Relaxed crystal structures

Ti3SeBr7 (P3m1), relaxed in r2SCAN+rVV10:
{"group": "P3m1", "cell": {"a": 7.266, "c": 6.232}, "sites": [["Ti", "3d", 0.1495, 0.8505, 0], ["Se", "1a", 0, 0, 0.2631], ["Br", "1b", "1/3", "2/3", 0.7646], ["Br", "3d", 0.498, 0.502, 0.2229], ["Br", "3d", 0.8345, 0.1655, 0.7475]]}

NaTiSe2 (R-3m), relaxed in r2SCAN+rVV10:
{"group": "R-3m", "cell": {"a": 3.746, "c": 20.601}, "sites": [["Na", "3a", 0, 0, 0], ["Ti", "3b", 0, 0, 0.5], ["Se", "6c", 0, 0, 0.2386]]}

CuTiBr6 (P-421m), relaxed in r2SCAN+rVV10:
{"group": "P-42_1m", "cell": {"a": 5.438, "c": 16.556}, "sites": [["Cu", "2a", 0, 0, 0], ["Ti", "2c", 0, 0.5, 0.3327], ["Br", "4e", 0.2515, 0.7515, 0.0841], ["Br", "4e", 0.2551, 0.7551, 0.7494], ["Br", "4e", 0.244, 0.744, 0.4152]]}

CuBr2 (P21/c), relaxed in r2SCAN+rVV10:
{"group": "P2_1/c", "cell": {"a": 6.226, "b": 3.847, "c": 6.32, "beta": 107.46}, "sites": [["Cu", "2a", 0, 0, 0], ["Br", "4e", 0.2397, 0.4219, 0.2612]]}

CuTiBr6 (P-1), relaxed in r2SCAN+rVV10:
{"group": "P-1", "cell": {"a": 6.109, "b": 4.623, "c": 17.83, "alpha": 91.04, "beta": 79.6, "gamma": 90.51}, "sites": [["Cu", "1a", 0, 0, 0], ["Cu", "1e", 0.5, 0.5, 0], ["Ti", "2i", 0.1279, 0.742, 0.333], ["Br", "2i", 0.1461, 0.4021, 0.0743], ["Br", "2i", 0.6452, 0.1054, 0.0751], ["Br", "2i", -0.0559, 0.9762, 0.2477], ["Br", "2i", 0.4144, 0.4906, 0.2554], ["Br", "2i", 0.3101, 0.9967, 0.4182], ["Br", "2i", 0.8433, 0.4901, 0.4101]]}

NaTiBr4 (P21/c), relaxed in r2SCAN+rVV10:
{"group": "P2_1/c", "cell": {"a": 8.202, "b": 6.617, "c": 7.178, "beta": 122.23}, "sites": [["Ti", "2a", 0, 0, 0], ["Na", "2b", 0.5, 0, 0], ["Br", "4e", 0.1083, 0.3288, 0.2495], ["Br", "4e", 0.3336, 0.8637, 0.2396]]}

CsTiBr4 (Cmcm), relaxed in r2SCAN+U+rVV10:
{"group": "Cmcm", "cell": {"a": 5.494, "b": 14.308, "c": 10.5}, "sites": [["Ti", "4a", 0, 0, 0], ["Br", "4b", 0, 0.5, 0], ["Br", "4c", 0, 0.9594, 0.25], ["Br", "8f", 0, 0.1702, 0.0422], ["Cs", "4c", 0, 0.6861, 0.25]]}

TiBr2 (P-3m1), relaxed in HSE06+D3:
{"group": "P-3m1", "cell": {"a": 3.791, "c": 6.092}, "sites": [["Ti", "1a", 0, 0, 0], ["Br", "2d", "1/3", "2/3", 0.2503]]}

TiSiSe3 (P-1), relaxed in r2SCAN+rVV10:
{"group": "P-1", "cell": {"a": 6.275, "b": 6.27, "c": 7.575, "alpha": 89.12, "beta": 64.79, "gamma": 119.07}, "sites": [["Ti", "2i", 0.3464, 0.656, 0.0006], ["Si", "2i", 0.8899, 0.9473, 0.1707], ["Se", "2i", 0.479, 0.5657, 0.2617], ["Se", "2i", 0.1853, 0.9153, 0.2519], ["Se", "2i", 0.8307, 0.2696, 0.2505]]}

TiGeSe3 (P-1), relaxed in r2SCAN+rVV10:
{"group": "P-1", "cell": {"a": 6.354, "b": 6.353, "c": 7.557, "alpha": 89.12, "beta": 64.38, "gamma": 119.09}, "sites": [["Ti", "2i", 0.3457, 0.6549, 0.0013], ["Ge", "2i", 0.8844, 0.9449, 0.1803], ["Se", "2i", 0.4662, 0.5531, 0.2636], ["Se", "2i", 0.1974, 0.9161, 0.253], ["Se", "2i", 0.8299, 0.281, 0.252]]}
